Relaxed structures: Cs2CdSnTeSe3

The Se and Te atoms of Cs2CdSnTeSe3 were arranged in different patterns on the sites that they share. All patterns used one cell of 16 atoms with 8 of these sites, and the atoms and the lattice relaxed.

Cs2CdSnTeSe3 (Cmm2), relaxed in PBEsol:
{"group": "Cmm2", "cell": {"a": 11.91, "b": 12.624, "c": 7.199}, "sites": [["Cd", "2a", 0, 0, 0.5093], ["Cd", "2b", 0, 0.5, 0.999], ["Cs", "4c", 0.25, 0.25, 0.5062], ["Cs", "4c", 0.25, 0.25, 0.9992], ["Se", "4d", 0.1617, 0.5, 0.7336], ["Se", "4e", 0, 0.1554, 0.7648], ["Se", "4e", 0, 0.3469, 0.2634], ["Sn", "2a", 0, 0, 0.993], ["Sn", "2b", 0, 0.5, 0.498], ["Te", "4d", 0.1765, 0, 0.2431]]}

Cs2CdSnTeSe3 (Cmm2), relaxed in r2SCAN:
{"group": "Cmm2", "cell": {"a": 12.254, "b": 12.821, "c": 7.295}, "sites": [["Cd", "2a", 0, 0, 0.5095], ["Cd", "2b", 0, 0.5, 0.0002], ["Cs", "4c", 0.25, 0.25, 0.5051], ["Cs", "4c", 0.25, 0.25, 0.9983], ["Se", "4d", 0.1567, 0.5, 0.7322], ["Se", "4e", 0, 0.1529, 0.7669], ["Se", "4e", 0, 0.3493, 0.2668], ["Sn", "2a", 0, 0, 0.9919], ["Sn", "2b", 0, 0.5, 0.4988], ["Te", "4d", 0.1711, 0, 0.2404]]}

Cs2CdSnTeSe3 (P21), relaxed in PBEsol:
{"group": "P2_1", "cell": {"a": 7.197, "b": 8.64, "c": 8.697, "beta": 90.34}, "sites": [["Cd", "2a", 0.256, 0.4991, 0.2633], ["Cs", "2a", 0.251, 0.4922, 0.7739], ["Cs", "2a", 0.255, 0.992, 0.2333], ["Se", "2a", 0.0128, 0.1474, 0.8994], ["Se", "2a", 0.4804, 0.1611, 0.5854], ["Se", "2a", 0.4867, 0.8418, 0.8998], ["Sn", "2a", 0.2515, 0.9963, 0.7396], ["Te", "2a", 0.0055, 0.8186, 0.5699]]}

Cs2CdSnTeSe3 (P21), relaxed in r2SCAN:
{"group": "P2_1", "cell": {"a": 7.292, "b": 8.841, "c": 8.886, "beta": 90.24}, "sites": [["Cd", "2a", 0.2553, 0.4988, 0.2591], ["Cs", "2a", 0.2503, 0.4911, 0.7727], ["Cs", "2a", 0.2554, 0.9928, 0.2358], ["Se", "2a", 0.0158, 0.1448, 0.8989], ["Se", "2a", 0.4798, 0.1562, 0.5927], ["Se", "2a", 0.4843, 0.8441, 0.8994], ["Sn", "2a", 0.2527, 0.9966, 0.7439], ["Te", "2a", 0.0094, 0.8241, 0.5768]]}

Cs2CdSnTeSe3 (Cmc21), relaxed in PBEsol:
{"group": "Cmc2_1", "cell": {"a": 12.448, "b": 12.067, "c": 7.198}, "sites": [["Cd", "4a", 0, 0.2446, 0.9947], ["Cs", "8b", 0.2359, 0.497, 0.9997], ["Se", "4a", 0, 0.4021, 0.2634], ["Se", "8b", 0.1565, 0.2502, 0.7353], ["Sn", "4a", 0, 0.2446, 0.5042], ["Te", "4a", 0, 0.0687, 0.2578]]}

Cs2CdSnTeSe3 (Cmc21), relaxed in r2SCAN:
{"group": "Cmc2_1", "cell": {"a": 12.683, "b": 12.377, "c": 7.295}, "sites": [["Cd", "4a", 0, 0.2463, 0.9941], ["Cs", "8b", 0.2364, 0.4958, 0.0007], ["Se", "4a", 0, 0.4004, 0.2655], ["Se", "8b", 0.1533, 0.2516, 0.7324], ["Sn", "4a", 0, 0.2474, 0.504], ["Te", "4a", 0, 0.0759, 0.2602]]}
